Trigonal Ba2ScAl3O8 from first principles

This crystal was modelled from BaSc2O4 (Fd-3m; itself a constructed crystal) by replacing 75% of the Sc by Al in an ordered pattern.

How was it computed?
r2SCAN: meta-GGA DFT (VASP), gave the structure
HSE06: hybrid DFT (VASP), at the r2SCAN geometry
PBEsol: plane-wave DFT (VASP), relaxed for itself
MACE-MPA-0: machine-learned potential, relaxed for itself

Computing times, on virtual CPUs of a shared Intel Xeon server
Method | k-points | One run
r2SCAN (VASP) | 4×4×4 | 3.7 min on 1 CPU
PBEsol (VASP) | 4×4×4 | 1.8 min on 1 CPU
HSE06 (VASP) | 3×3×3 | 5.8 min on 16 CPUs
MACE-MPA-0 | n/a | under 1 s on 1 CPU
One run is the wall time to compute the 14-atom cell from scratch, at fixed geometry with those k-points, plus any analysis of its bands, orbitals and charges, which differs between methods.

A machine-learned potential finds that this structure, once disturbed, distorts and gains at least 252 meV per atom.

Where are the atoms?
Trigonal, R-3m (No. 166, hexagonal axes), with a = 6.236 Å, c = 16.191 Å
O 18h (0.1360, 0.2721, 0.0994), 6c (0, 0, 0.2228)
Al 9d (0, 1/2, 1/2)
Sc 3a (0, 0, 0)
Ba 6c (0, 0, 0.3711)

Ba has 4 O at 2.35 to 2.40 Å; Sc has 6 O at 2.18 Å; Al has 6 O at 1.99 to 2.02 Å.

What does the calculation predict?
Band gap (eV): r2SCAN gives 3.00, HSE06 gives 3.96, PBEsol gives 2.38
Formation energy (eV/atom): r2SCAN gives −3.027, PBEsol gives −2.862, MACE-MPA-0 gives −2.822
Volume per atom (Å³): r2SCAN gives 12.98, PBEsol gives 12.92, MACE-MPA-0 gives 13.57
Mean static permittivity: PBEsol gives 17.1
Bulk modulus (GPa): r2SCAN gives 144, PBEsol gives 139
Harmonic-mean electron mass (m_e): r2SCAN gives 0.516, PBEsol gives 0.446
Harmonic-mean hole mass (m_e): r2SCAN gives 1.39, PBEsol gives 1.31

In r2SCAN the gap is indirect; the valence edge is mainly O p.

What is known of its stability?
At 0 K, PBEsol finds no imaginary vibration at the zone centre, though MACE-MPA-0 finds it unstable, with imaginary vibration at the zone centre (down to 55i cm⁻¹).